Relaxed point defects in Pb9TiO11 (P4)

Each is one defect in a periodic cell, named by the atoms that it adds and removes. Nearby atoms may have rearranged, and its site needn't be the most stable one. Unless it was free, the lattice is the bulk crystal's, which may come from another functional.

Pb in place of one O atom (O32Pb28Ti3, charge -2), loosely relaxed in r2SCAN+rVV10:
63
Lattice="0 8.9594 4.7412 -8.9594 0 4.7412 8.9594 0 9.4824" pbc="T T T"
Pb -2.648 0.817 2.405
Pb 1.065 2.828 2.691
O -3.644 2.669 3.409
O -0.889 1.735 3.542
O 1.804 1.015 3.848
O -0.042 4.516 3.831
Pb -5.402 1.775 4.77
Pb 0.053 8.927 4.813
Pb -0.031 0.108 4.933
Pb -1.875 3.469 4.868
Pb 3.48 1.756 5.312
Pb 1.524 5.453 5.26
Pb -4.499 4.392 6.249
Pb 6.235 0.825 7.322
Pb 2.684 8.147 7.427
Pb 0.77 2.726 7.472
Pb -2.858 1.125 7.557
Pb -1.058 6.177 7.567
Ti 4.461 4.465 7.992
O -4.38 8.852 8.357
O 4.419 0.011 8.496
O 5.317 2.75 8.466
O 2.742 3.657 8.512
O 3.649 6.212 8.462
O -8.001 7.061 8.494
O 1.718 0.96 8.571
O 0.915 7.23 8.577
O -1.784 8.067 8.583
O -4.548 0.028 8.719
O -0.994 1.826 8.696
O -0.038 4.479 8.76
Ti -4.541 4.599 8.885
O -3.656 2.742 9.034
O -6.338 3.698 9.004
O -2.752 5.428 9.045
O -5.396 6.315 9.08
Pb 3.578 1.797 9.749
Pb 7.187 3.572 9.66
Pb 1.87 5.422 9.795
Pb 5.399 7.109 9.756
Pb -3.536 7.47 9.959
Pb -1.756 3.553 10.089
O 4.489 4.474 10.656
O -4.526 4.399 10.975
Pb 0.878 2.628 11.911
Pb 8.128 6.188 11.951
Pb -0.911 6.32 12.033
Pb 2.673 8.097 12.027
Ti 4.492 4.439 12.402
O 2.739 3.571 12.881
O 6.213 5.256 12.904
O 3.625 6.165 12.923
O 1.71 0.8 12.969
O -0.035 4.428 13.091
O 7.295 7.978 13.081
O -0.962 1.749 13.203
O -2.76 5.32 13.168
O 0.928 7.207 13.167
O -1.815 8.051 13.238
Pb 1.828 5.312 14.302
Pb 5.406 7.015 14.348
Pb -0.024 8.901 14.444
Pb 2.811 7.771 16.825

Pb in place of one O atom (O32Pb28Ti3, charge -4), loosely relaxed in r2SCAN+rVV10:
63
Lattice="0 8.9594 4.7412 -8.9594 0 4.7412 8.9594 0 9.4824" pbc="T T T"
Pb -2.91 0.913 2.68
Pb 0.771 2.952 2.752
O 1.683 0.996 3.695
O -1.182 1.744 3.786
O -3.898 2.754 3.757
O -4.533 0.038 4.105
O 0.297 3.903 4.65
Pb 3.619 1.8 4.787
Pb -5.525 1.838 5.165
Pb -1.74 3.399 5.248
Pb 2.381 4.746 5.702
O -4.423 4.472 5.908
Pb 6.16 0.941 7.245
Pb -0.826 6.219 7.166
Pb 2.668 8.092 7.214
Pb -2.661 0.739 7.364
Pb 0.88 2.499 7.45
Ti -4.42 4.554 7.917
O -4.815 6.371 7.862
O 3.392 5.964 7.982
O -6.077 3.663 8.173
O -2.53 5.169 8.222
O -3.547 2.67 8.265
O -1.793 7.967 8.339
O 5.274 2.735 8.356
O 0.915 7.222 8.4
O 4.386 0.079 8.549
O 0.072 4.426 8.459
O 2.687 3.475 8.596
Ti 4.455 4.471 8.552
O -0.966 1.653 8.682
O 1.757 0.822 8.76
Pb -8.052 6.876 8.994
Pb 1.751 5.403 9.624
Pb -3.501 6.969 9.633
Pb -0.05 8.952 9.564
Pb 7.174 3.467 9.739
Pb -1.914 3.575 9.671
Pb 8.737 0.567 9.808
Pb 3.547 1.763 9.861
O -4.378 4.655 9.922
Pb 5.437 7.063 9.985
O 4.436 4.653 10.309
Pb 7.777 5.952 11.821
Pb 0.982 2.963 12.061
Pb -0.915 6.249 12.165
Pb 2.689 8.082 12.155
O -0.937 2.024 12.779
O -2.775 5.338 13.16
O 3.856 6.327 13.202
O -4.499 8.939 13.192
O 1.745 1.27 13.271
O 0.942 7.161 13.311
O 2.681 3.907 13.443
O 6.364 5.154 13.411
O -1.77 7.93 13.406
O 7.053 8.5 13.432
O -0.02 4.56 13.455
Ti 4.509 4.548 13.566
Pb 5.445 7.395 14.552
Pb -0.037 8.889 14.629
Pb 1.674 5.511 14.709
Pb 2.874 8.233 16.815

Pb in place of one O atom (O32Pb28Ti3, charge +3, atomic moments summing to 0.6 μB), relaxed in r2SCAN+rVV10:
63
Lattice="0 8.9594 4.7412 -8.9594 0 4.7412 8.9594 0 9.4824" pbc="T T T"
Pb -2.741 0.896 2.511
Pb 0.804 2.688 2.587
O -3.723 2.788 3.592
O -1.017 1.801 3.677
O -4.519 0.067 3.77
O 1.678 0.964 3.751
O 0 4.448 3.836
Pb -0.081 0.03 4.938
Pb -5.402 1.833 4.89
Pb -1.878 3.557 4.891
Pb -0.02 8.902 4.949
Pb 1.722 5.392 5.013
Pb 3.411 1.638 5.077
Pb -5.066 4.714 6.635
Pb 6.271 0.878 7.345
Pb 0.955 2.708 7.363
Pb 2.644 8.031 7.398
Pb -2.765 0.958 7.487
Pb -0.923 6.178 7.517
Ti 4.433 4.486 8.113
O 1.841 0.922 8.494
O -0.856 1.74 8.51
O 5.322 2.771 8.47
O -6.016 3.686 8.525
O -7.968 7.135 8.486
O -1.861 8.05 8.505
O -4.58 0.005 8.619
O 2.766 3.63 8.567
O 0.082 4.416 8.643
O -5.121 6.114 8.556
O 3.599 6.203 8.55
O 0.874 7.179 8.585
O -3.52 2.698 8.979
O -2.584 5.295 9.034
Ti -4.193 4.412 9.246
Pb 7.154 3.572 9.674
Pb 3.593 1.789 9.759
Pb 5.379 7.14 9.78
Pb -3.577 7.438 9.819
Pb 1.839 5.398 9.851
Pb -1.405 3.383 9.965
O 4.458 4.484 10.675
O -4.633 4.526 11.02
Pb -1.083 6.288 11.942
Pb 8.096 6.212 12.035
Pb 2.757 8.116 12.017
Pb 0.915 2.592 12.058
Ti 4.444 4.486 12.423
O 0.854 7.232 12.938
O -0.116 4.443 13.038
O 2.734 3.667 13.092
O 6.144 5.271 13.064
O 3.62 6.174 13.076
O -2.814 5.337 13.226
O 7.214 7.936 13.224
O -1.858 8.049 13.217
O 1.793 0.883 13.287
O -0.918 1.706 13.269
O 4.538 8.937 13.308
Pb 1.572 5.457 14.16
Pb 5.41 7.133 14.34
Pb 0.027 8.879 14.326
Pb 2.679 8.091 16.817

Pb in place of one O atom (O32Pb28Ti3, charge +1, atomic moments summing to 0.5 μB), loosely relaxed in r2SCAN+rVV10:
63
Lattice="0 8.9594 4.7412 -8.9594 0 4.7412 8.9594 0 9.4824" pbc="T T T"
Pb -2.664 0.914 2.434
Pb 0.878 2.746 2.582
O -4.42 0.004 3.57
O -3.698 2.741 3.552
O -0.977 1.802 3.679
O 1.719 1.001 3.756
O -0.056 4.439 3.823
Pb -5.442 1.738 4.791
Pb -0.031 0.076 4.94
Pb -1.878 3.516 4.898
Pb 0.023 8.888 4.876
Pb 3.46 1.793 5.092
Pb 1.663 5.368 5.1
Pb -4.888 4.353 6.534
Pb 6.246 0.827 7.352
Pb 0.906 2.707 7.447
Pb 2.669 8.082 7.4
Pb -2.771 1.05 7.525
Pb -0.938 6.199 7.552
Ti 4.413 4.462 8.024
O 5.294 2.753 8.443
O -6.138 3.747 8.535
O 3.609 6.201 8.5
O -8.02 7.047 8.487
O -1.781 8.114 8.486
O -4.549 0.06 8.644
O 1.824 0.923 8.55
O -0.887 1.753 8.631
O 2.739 3.635 8.603
O 0.904 7.2 8.59
O 0.025 4.43 8.722
O -3.552 2.855 8.943
O -5.248 6.345 8.998
Ti -4.233 4.684 9.143
O -2.584 5.488 9.138
Pb 7.155 3.584 9.625
Pb 5.386 7.121 9.728
Pb 3.601 1.789 9.789
Pb 1.859 5.411 9.853
Pb -3.516 7.641 9.887
Pb -1.537 3.424 10.034
O 4.503 4.503 10.69
O -4.753 4.4 10.987
Pb -1.001 6.306 11.942
Pb 0.887 2.562 11.962
Pb 8.067 6.177 12.034
Pb 2.744 8.11 12.043
Ti 4.433 4.441 12.431
O 2.71 3.581 12.935
O -0.096 4.42 13.016
O 0.897 7.22 13.003
O 1.743 0.777 13.083
O 6.127 5.242 13.116
O -2.818 5.322 13.129
O 3.614 6.139 13.076
O -0.95 1.702 13.238
O 7.206 7.928 13.219
O -1.836 8.049 13.205
O 4.516 8.921 13.339
Pb 1.654 5.362 14.222
Pb 5.393 7.083 14.387
Pb 0.022 8.843 14.377
Pb 2.754 7.829 16.821

Pb in place of one O atom (O32Pb28Ti3, charge -1, atomic moments summing to 0.6 μB), loosely relaxed in r2SCAN+rVV10:
63
Lattice="0 8.9594 4.7412 -8.9594 0 4.7412 8.9594 0 9.4824" pbc="T T T"
Pb -2.66 0.808 2.4
Pb 1.066 2.822 2.657
O -3.644 2.668 3.401
O -0.882 1.742 3.501
O 1.805 1.015 3.824
O -0.046 4.501 3.81
Pb -5.401 1.78 4.76
Pb -1.868 3.447 4.847
Pb -0.024 0.119 4.933
Pb 0.028 8.923 4.851
Pb 1.505 5.439 5.223
Pb 3.492 1.754 5.258
Pb -4.499 4.416 6.277
Pb 6.227 0.841 7.342
Pb 2.693 8.135 7.411
Pb 0.793 2.721 7.473
Pb -2.818 1.096 7.558
Pb -1.047 6.18 7.583
Ti 4.459 4.463 8.016
O -4.417 8.902 8.385
O 5.317 2.741 8.475
O 2.739 3.651 8.525
O 3.642 6.211 8.458
O -8.034 7.087 8.5
O 1.735 0.947 8.571
O 0.907 7.233 8.573
O -1.794 8.086 8.574
O -4.533 0.023 8.699
O -0.97 1.798 8.703
O -0.031 4.471 8.772
O -3.666 2.773 8.959
O -6.309 3.71 8.954
Ti -4.533 4.635 8.971
O -2.757 5.446 9.06
O -5.393 6.333 9.07
Pb 7.191 3.569 9.657
Pb 5.393 7.11 9.749
Pb 3.579 1.8 9.765
Pb 1.869 5.428 9.803
Pb -1.745 3.531 10.047
Pb -3.528 7.506 9.951
O 4.491 4.469 10.641
O -4.526 4.37 10.99
Pb 0.878 2.606 11.935
Pb 8.114 6.194 11.965
Pb -0.933 6.312 12.024
Pb 2.67 8.106 12.027
Ti 4.489 4.434 12.391
O 2.745 3.571 12.881
O 6.206 5.243 12.928
O 3.636 6.16 12.931
O 1.751 0.808 13.045
O -0.031 4.419 13.079
O 0.926 7.194 13.147
O 7.228 7.958 13.138
O -0.95 1.724 13.21
O -2.761 5.316 13.17
O -1.813 8.054 13.238
O 4.444 8.939 13.277
Pb 1.809 5.318 14.287
Pb 5.403 7.047 14.31
Pb -0.011 8.879 14.452
Pb 2.778 7.805 16.844

Pb in place of one Ti atom (O33Pb28Ti2, charge -2), loosely relaxed in r2SCAN+rVV10:
63
Lattice="0 8.9594 4.7412 -8.9594 0 4.7412 8.9594 0 9.4824" pbc="T T T"
Pb -2.677 0.786 2.587
Pb 0.851 2.739 2.673
O -3.622 2.724 3.441
O 1.722 0.963 3.83
O -0.986 1.803 3.783
O -4.4 0.074 3.87
O -0.063 4.529 3.853
Pb -5.326 2.004 4.901
Pb -1.954 3.629 4.878
Pb -0.024 0.067 5.019
Pb -0.001 8.904 4.974
Pb 3.542 1.925 5.118
Pb 1.85 5.399 5.098
O -4.569 4.474 5.168
Pb 6.236 0.83 7.393
Pb -2.748 0.843 7.505
Pb 0.833 2.736 7.463
Pb 2.692 8.108 7.474
Pb -4.424 4.539 7.578
Pb -0.808 6.22 7.56
Ti 4.471 4.459 7.961
O 5.319 2.728 8.478
O 2.768 3.626 8.515
O 3.642 6.179 8.502
O -8.009 7.185 8.529
O 1.782 0.996 8.604
O -0.934 1.738 8.608
O -6.382 3.617 8.604
O -1.737 8.058 8.608
O -3.577 2.573 8.705
O -5.376 6.444 8.729
O 0.981 7.185 8.706
O 0.07 4.412 8.765
O -2.502 5.43 8.818
Pb 3.607 1.863 9.809
Pb 7.099 3.572 9.772
Pb 5.36 7.041 9.821
Pb -1.876 3.554 9.921
Pb 1.936 5.336 9.88
Pb -3.565 7.168 9.9
O 4.475 4.471 10.732
O -4.527 4.454 10.973
Pb 8.183 6.255 12.039
Pb 0.781 2.638 12.074
Pb -0.874 6.244 12.133
Pb 2.691 8.204 12.061
Ti 4.484 4.471 12.525
O 2.686 3.618 12.897
O 6.234 5.325 12.922
O 3.63 6.269 12.901
O -2.753 5.294 13.211
O 0.976 7.228 13.216
O 7.203 7.948 13.243
O 1.755 0.952 13.301
O -0.999 1.714 13.338
O -0.018 4.437 13.297
O 4.472 8.955 13.346
O -1.782 7.969 13.355
O -4.543 8.905 13.455
Pb 1.991 5.339 14.333
Pb 5.346 6.978 14.349
Pb 0.028 8.931 14.466
Pb 2.763 8.113 16.931

Pb in place of one Ti atom (O33Pb28Ti2, charge -1, atomic moments summing to 0.9 μB), loosely relaxed in r2SCAN+rVV10:
63
Lattice="0 8.9594 4.7412 -8.9594 0 4.7412 8.9594 0 9.4824" pbc="T T T"
Pb -2.697 0.828 2.625
Pb 0.823 2.731 2.669
O -3.647 2.751 3.567
O 1.729 0.958 3.816
O -0.989 1.795 3.819
O -4.422 0.055 3.895
O -0.053 4.528 3.875
Pb -0.008 0.036 5.012
Pb -5.351 1.952 4.969
Pb -1.928 3.624 4.956
Pb -0.007 8.931 4.976
Pb 3.538 1.88 5.081
Pb 1.834 5.409 5.054
O -4.537 4.49 5.474
Pb 6.23 0.838 7.38
Pb 0.847 2.728 7.422
Pb 2.71 8.101 7.442
Pb -2.737 0.824 7.464
Pb -0.804 6.232 7.486
Pb -4.464 4.498 7.651
Ti 4.478 4.46 7.895
O 5.308 2.736 8.45
O 2.771 3.64 8.467
O 3.658 6.175 8.466
O -8.002 7.207 8.521
O 4.475 0.001 8.619
O 1.776 0.988 8.576
O -0.942 1.741 8.577
O -3.602 2.596 8.619
O -6.368 3.611 8.574
O -2.575 5.371 8.641
O -5.357 6.381 8.609
O -1.733 8.029 8.581
O 0.055 4.435 8.708
O 0.992 7.181 8.653
Pb 7.092 3.565 9.749
Pb 3.593 1.869 9.775
Pb -1.856 3.549 9.839
Pb 1.92 5.346 9.822
Pb 5.37 7.043 9.789
Pb -3.557 7.135 9.822
O 4.485 4.475 10.802
O -4.497 4.457 10.905
Pb 0.822 2.685 12.106
Pb -0.863 6.235 12.137
Pb 8.138 6.252 12.072
Pb 2.711 8.157 12.092
Ti 4.482 4.485 12.555
O 2.727 3.653 13.033
O 6.216 5.319 13.035
O 3.65 6.243 13.029
O -2.753 5.284 13.186
O 0.978 7.22 13.244
O 1.762 0.975 13.306
O -0.989 1.732 13.302
O -0.006 4.457 13.337
O -1.769 7.967 13.337
O 7.196 7.968 13.257
O -4.523 8.91 13.434
Pb 1.933 5.375 14.407
Pb 5.368 7.033 14.418
Pb 0.025 8.944 14.475
Pb 2.749 8.14 16.905

O in place of one Ti atom (O34Pb27Ti2, charge -1, atomic moments summing to 0.8 μB), loosely relaxed in r2SCAN+rVV10:
63
Lattice="0 8.9592 4.7413 -8.9592 0 4.7413 8.9592 0 9.4826" pbc="T T T"
Pb -2.643 0.831 2.534
Pb 0.805 2.72 2.55
O 1.697 0.864 3.618
O -0.116 4.588 3.635
O -4.328 0.127 3.817
O -0.96 1.846 3.759
Pb 3.515 1.892 4.815
Pb -1.998 3.727 4.821
Pb -0.007 0.059 4.911
Pb -5.259 2.086 4.896
Pb 1.817 5.345 4.876
Pb -0.007 8.881 4.899
O -4.495 4.543 5.084
O 3.779 4.057 6.371
Pb 2.65 7.979 7.333
Pb -2.715 0.872 7.383
Pb 6.227 0.869 7.396
Pb 0.991 2.721 7.39
Pb -0.779 6.231 7.4
Ti 4.466 4.427 8.201
O -0.821 1.767 8.407
O -8.046 7.193 8.396
O -1.658 8.087 8.447
O -6.508 3.519 8.507
O 0.137 4.436 8.531
O 3.597 6.123 8.532
O 1.82 0.96 8.607
O 5.336 2.743 8.579
O -2.426 5.446 8.587
O 0.952 7.14 8.636
O -3.505 2.432 8.737
O 2.74 3.544 8.721
O -5.442 6.508 8.784
Pb -0.003 0.023 9.654
Pb -1.85 3.603 9.694
Pb -3.507 7.074 9.722
Pb 7.18 3.581 9.826
Pb 5.321 7.151 9.798
Pb 3.606 1.75 9.873
Pb 1.821 5.329 9.876
O 4.461 4.494 10.622
O -3.901 4.717 11.095
Pb 2.663 8.214 12.035
Pb 0.783 2.634 12.072
Pb -0.918 6.23 12.167
Ti 4.474 4.506 12.433
O 5.373 2.789 12.849
O 6.201 5.412 12.8
O 2.713 3.619 12.871
O 3.576 6.282 12.853
O 0.921 7.254 13.207
O 7.199 7.985 13.185
O -4.608 8.869 13.223
O 1.764 0.937 13.302
O -0.979 1.722 13.331
O 0.011 4.424 13.3
O -1.841 8.054 13.309
O 4.461 8.948 13.298
O -2.73 5.347 13.394
Pb 5.317 6.913 14.349
Pb 2.058 5.328 14.357
Pb -0.827 6.341 16.663
Pb 2.812 8.115 16.944

O in place of one Ti atom (O34Pb27Ti2, charge -3, atomic moments summing to 0.9 μB), loosely relaxed in r2SCAN+rVV10:
63
Lattice="0 8.9592 4.7413 -8.9592 0 4.7413 8.9592 0 9.4826" pbc="T T T"
Pb -2.635 0.828 2.503
Pb 0.832 2.718 2.537
O 1.668 0.834 3.574
O -0.135 4.575 3.61
O -0.968 1.846 3.745
O -4.334 0.14 3.772
Pb -1.979 3.715 4.808
Pb -0.001 0.051 4.885
Pb 3.516 1.89 4.901
Pb -5.247 2.072 4.884
Pb 1.84 5.335 4.886
Pb 0.011 8.87 4.902
O -4.5 4.52 5.101
O 3.788 4.142 6.4
Pb 2.657 7.976 7.322
Pb -2.737 0.891 7.366
Pb 6.219 0.859 7.402
Pb 0.969 2.733 7.384
Pb -0.8 6.202 7.396
Ti 4.476 4.455 8.184
O -0.836 1.75 8.398
O -8.053 7.203 8.366
O -1.649 8.09 8.413
O -6.504 3.514 8.507
O 1.814 0.97 8.606
O 5.335 2.748 8.569
O 0.125 4.423 8.57
O -2.443 5.446 8.623
O 3.607 6.135 8.569
O 0.964 7.112 8.632
O -3.522 2.454 8.704
O 2.741 3.561 8.705
O -5.423 6.512 8.754
Pb -0.013 0.036 9.661
Pb -1.898 3.59 9.717
Pb -3.516 7.085 9.735
Pb 7.166 3.572 9.836
Pb 5.324 7.183 9.792
Pb 3.599 1.776 9.862
Pb 1.815 5.327 9.877
O 4.469 4.483 10.643
O -3.848 4.784 11.125
Pb 2.648 8.202 12.039
Pb 0.778 2.633 12.076
Pb -0.912 6.227 12.183
Ti 4.478 4.503 12.452
O 5.379 2.785 12.842
O 6.197 5.409 12.811
O 2.711 3.618 12.871
O 3.578 6.275 12.868
O 0.923 7.245 13.236
O 7.188 7.979 13.195
O -4.581 8.835 13.197
O 1.778 0.944 13.287
O -0.986 1.718 13.331
O 0.008 4.41 13.321
O -1.832 8.052 13.304
O 4.448 8.949 13.308
O -2.711 5.359 13.421
Pb 2.083 5.309 14.379
Pb 5.316 6.904 14.359
Pb -0.829 6.339 16.646
Pb 2.811 8.103 16.905

Pb in place of one O atom (O32Pb28Ti3, charge -5, atomic moments summing to 0.5 μB), loosely relaxed in r2SCAN+rVV10:
63
Lattice="0 8.9592 4.7413 -8.9592 0 4.7413 8.9592 0 9.4826" pbc="T T T"
Pb -2.896 0.902 2.658
Pb 0.774 2.943 2.749
O 1.689 0.986 3.737
O -3.912 2.757 3.713
O -1.2 1.732 3.8
O -4.528 0.046 4.084
O 0.334 3.816 4.681
Pb 3.602 1.82 4.827
Pb -5.505 1.848 5.151
Pb -1.734 3.416 5.245
Pb 2.369 4.716 5.725
O -4.427 4.476 5.87
Pb 6.166 0.947 7.232
Pb -0.798 6.202 7.183
Pb 2.683 8.102 7.25
Pb -2.679 0.723 7.362
Pb 0.869 2.5 7.456
O -4.797 6.387 7.83
Ti -4.433 4.555 7.893
O 3.401 5.983 8.028
O -6.088 3.677 8.137
O -2.525 5.154 8.211
O -3.578 2.67 8.254
O 5.262 2.746 8.314
O -1.783 7.958 8.333
O 0.925 7.227 8.447
O 4.386 0.091 8.538
O 0.072 4.415 8.519
O 2.677 3.487 8.631
Ti 4.451 4.471 8.558
O -1.002 1.656 8.658
O 1.76 0.826 8.765
Pb -8.064 6.889 9
Pb -3.509 6.967 9.619
Pb -0.06 8.956 9.592
Pb -1.932 3.564 9.674
Pb 1.757 5.402 9.663
Pb 8.74 0.533 9.811
Pb 7.16 3.47 9.753
Pb 3.545 1.753 9.868
O -4.398 4.676 9.895
Pb 5.445 7.046 10.015
O 4.46 4.629 10.322
Pb 7.829 5.946 11.754
Pb 0.982 2.967 12.047
Pb 2.693 8.086 12.137
Pb -0.911 6.256 12.169
O -0.912 2.005 12.81
O -2.792 5.355 13.154
O 3.883 6.341 13.161
O -4.497 8.943 13.232
O 1.764 1.295 13.264
O 0.944 7.172 13.304
O 2.665 3.932 13.423
O -0.034 4.562 13.45
O 6.374 5.162 13.39
O -1.762 7.924 13.423
O 7.028 8.499 13.424
Ti 4.51 4.554 13.527
Pb 5.457 7.374 14.554
Pb 1.662 5.52 14.716
Pb -0.048 8.9 14.666
Pb 2.861 8.244 16.792
